Relaxed structures from a DFT study of these cases:
- MoO2Cl2 adsorbed on a full inhibitor layer of 1,3-dimethylimidazol-2-ylidene (bound by IMe → C5H7N2* + ½ H2; 3.4 per nm²) on bare TiN(100)
- MoO2Cl2 adsorbed on a full inhibitor layer of 1,3-dimethylimidazol-2-ylidene (bound by IMe → C5H7N2* + ½ H2; 3.4 per nm²), less one molecule per cell, on bare TiN(100)
- the reaction MoO2Cl2 → MoO2Cl* + Cl* at a full inhibitor layer of 1,3-dimethylimidazol-2-ylidene (bound by IMe → C5H7N2* + ½ H2; 3.4 per nm²), less one molecule per cell, on bare TiN(100)

They can include metastable forms and reference structures, such as a clean host or a free molecule. Learned potentials proposed many of the starting structures, and made any amorphous part.

A slab (C25Cl2H35MoN90O2Ti80), relaxed in r2SCAN+rVV10 with the first 80 atoms held:
235
Lattice="13.3585 0 0 0 13.3585 0 0 0 25" pbc="T T F"
N 0 0 6
N 6.679 0 6
Ti 4.676 0.668 6
Ti 11.355 0.668 6
N 2.672 1.336 6
N 9.351 1.336 6
Ti 0.668 2.004 6
Ti 7.347 2.004 6
N 5.343 2.672 6
N 12.023 2.672 6
Ti 3.34 3.34 6
Ti 10.019 3.34 6
N 1.336 4.008 6
N 8.015 4.008 6
Ti 6.011 4.676 6
Ti 12.691 4.676 6
N 4.008 5.343 6
N 10.687 5.343 6
Ti 2.004 6.011 6
Ti 8.683 6.011 6
N 0 6.679 6
N 6.679 6.679 6
Ti 4.676 7.347 6
Ti 11.355 7.347 6
N 2.672 8.015 6
N 9.351 8.015 6
Ti 0.668 8.683 6
Ti 7.347 8.683 6
N 5.343 9.351 6
N 12.023 9.351 6
Ti 3.34 10.019 6
Ti 10.019 10.019 6
N 1.336 10.687 6
N 8.015 10.687 6
Ti 6.011 11.355 6
Ti 12.691 11.355 6
N 4.008 12.023 6
N 10.687 12.023 6
Ti 2.004 12.691 6
Ti 8.683 12.691 6
Ti 0 0 8.112
Ti 6.679 0 8.112
N 4.676 0.668 8.112
N 11.355 0.668 8.112
Ti 2.672 1.336 8.112
Ti 9.351 1.336 8.112
N 0.668 2.004 8.112
N 7.347 2.004 8.112
Ti 5.343 2.672 8.112
Ti 12.023 2.672 8.112
N 3.34 3.34 8.112
N 10.019 3.34 8.112
Ti 1.336 4.008 8.112
Ti 8.015 4.008 8.112
N 6.011 4.676 8.112
N 12.691 4.676 8.112
Ti 4.008 5.343 8.112
Ti 10.687 5.343 8.112
N 2.004 6.011 8.112
N 8.683 6.011 8.112
Ti 0 6.679 8.112
Ti 6.679 6.679 8.112
N 4.676 7.347 8.112
N 11.355 7.347 8.112
Ti 2.672 8.015 8.112
Ti 9.351 8.015 8.112
N 0.668 8.683 8.112
N 7.347 8.683 8.112
Ti 5.343 9.351 8.112
Ti 12.023 9.351 8.112
N 3.34 10.019 8.112
N 10.019 10.019 8.112
Ti 1.336 10.687 8.112
Ti 8.015 10.687 8.112
N 6.011 11.355 8.112
N 12.691 11.355 8.112
Ti 4.008 12.023 8.112
Ti 10.687 12.023 8.112
N 2.004 12.691 8.112
N 8.683 12.691 8.112
N 6.682 0 10.244
Ti 4.694 0.647 10.229
Ti 11.378 0.656 10.247
N 2.668 1.331 10.241
N 9.349 1.339 10.243
Ti 0.647 2.013 10.248
Ti 7.314 2.014 10.229
N 5.328 2.665 10.243
N 12.016 2.663 10.24
Ti 3.348 3.354 10.23
Ti 10.039 3.367 10.228
N 1.329 4 10.243
N 8.008 3.995 10.248
Ti 5.989 4.663 10.23
Ti 12.68 4.652 10.223
N 4.006 5.344 10.236
Ti 2.011 5.972 10.223
N 0.007 6.684 10.229
Ti 4.675 7.336 10.225
Ti 11.343 7.319 10.206
N 2.676 8.015 10.239
N 9.345 8.019 10.242
Ti 0.69 8.724 10.23
Ti 7.335 8.709 10.236
N 12.025 9.356 10.229
Ti 3.366 10.046 10.237
Ti 10.018 10.059 10.225
N 1.346 10.689 10.242
N 8.012 10.69 10.235
Ti 6.015 11.357 10.243
Ti 12.702 11.387 10.235
N 4.007 12.028 10.238
N 10.69 12.035 10.232
Ti 1.986 12.661 10.247
Ti 8.665 12.671 10.233
N 0.007 0.008 10.252
N 10.69 5.347 10.264
Ti 8.671 5.978 10.297
N 6.686 6.676 10.283
N 5.346 9.349 10.271
Ti 2.662 1.329 12.219
Ti 9.349 1.332 12.216
Ti 0.007 6.697 12.202
Ti 2.671 8.015 12.225
Ti 9.376 8.086 12.215
Ti 12.048 9.358 12.205
N 11.341 0.682 12.348
N 7.329 1.968 12.318
N 3.306 3.324 12.324
N 10.029 3.327 12.302
N 5.982 4.662 12.296
N 12.674 4.71 12.305
N 1.993 6.027 12.347
N 8.707 6.043 12.343
Ti 6.655 6.679 12.345
N 4.669 7.334 12.327
N 11.373 7.382 12.332
N 7.369 8.687 12.33
N 3.354 10.002 12.32
N 12.702 11.339 12.341
N 6.008 11.357 12.329
N 2.004 12.706 12.347
N 8.701 12.714 12.314
Ti 6.676 0.005 12.44
Ti 13.348 0.001 12.416
N 4.666 0.665 12.351
N 0.676 2.001 12.363
Ti 5.31 2.668 12.432
Ti 12.024 2.672 12.389
Ti 1.317 4.005 12.422
Ti 3.982 5.339 12.378
N 0.672 8.673 12.376
Ti 5.361 9.336 12.437
N 10.039 10.02 12.355
Ti 1.349 10.685 12.392
Ti 8.025 10.715 12.373
Ti 4.005 12.008 12.417
Ti 10.707 12.023 12.404
Ti 7.972 3.994 12.455
Ti 10.728 5.361 12.513
O 8.036 3.82 14.395
Mo 8.509 5.581 14.376
O 10.39 5.592 14.387
H 10.257 1.135 14.596
C 5.107 2.811 14.622
C 12.175 2.924 14.601
C 0.993 4.196 14.602
C 4.058 5.111 14.582
H 3.471 7.768 14.638
C 1.691 10.688 14.612
C 7.975 10.99 14.579
C 3.872 11.95 14.593
C 10.854 12.009 14.599
C 6.92 13.279 14.626
H 1.76 1.5 14.653
H 8.417 8.313 14.685
H 12.518 9.933 14.684
C 13.065 13.235 14.672
H 0.961 5.272 14.807
Cl 5.471 9.123 14.81
H 7.584 0.75 14.902
H 10.057 9.034 14.884
H 10.799 10.974 14.943
H 3.816 12.988 14.933
H 4.519 1.952 14.974
H 6.115 2.712 15.038
H 4.805 11.527 14.965
H 9.966 12.493 15.015
H 5.963 0.121 15.115
H 1.875 7.036 15.077
H 9.247 2.478 15.242
N 13.154 3.628 15.223
H 1.858 3.811 15.151
N 4.506 4.005 15.228
H 13.216 8.37 15.197
N 2.789 11.199 15.225
N 7.471 12.064 15.233
C 9.072 8.904 15.339
N 12.01 12.612 15.26
C 10.099 1.822 15.428
C 2.916 7.185 15.374
C 13.081 9.421 15.464
N 11.316 2.59 15.599
N 3.581 5.915 15.572
N 0.988 10.102 15.624
N 8.436 10.178 15.566
N 0.447 0.32 15.729
C 1.662 1.098 15.66
H 2.525 0.486 15.918
Cl 7.15 6.287 16.131
H 9.927 1.219 16.321
H 1.594 1.94 16.349
H 2.956 7.759 16.298
H 9.167 8.37 16.282
H 12.514 9.491 16.392
C 12.89 3.75 16.571
C 4.312 4.123 16.587
C 2.777 10.917 16.574
C 7.594 11.906 16.599
C 12.103 12.66 16.637
C 11.728 3.095 16.81
C 3.724 5.325 16.806
C 1.639 10.228 16.833
C 8.202 10.712 16.81
C 13.236 13.334 16.934
H 0.197 4.281 17.229
H 3.586 11.219 17.216
H 4.643 3.361 17.27
H 11.341 12.228 17.264
H 7.233 12.651 17.286
H 11.168 2.94 17.716
H 3.432 5.82 17.716
H 1.235 9.831 17.748
H 8.459 10.191 17.716
H 0.323 0.25 17.875
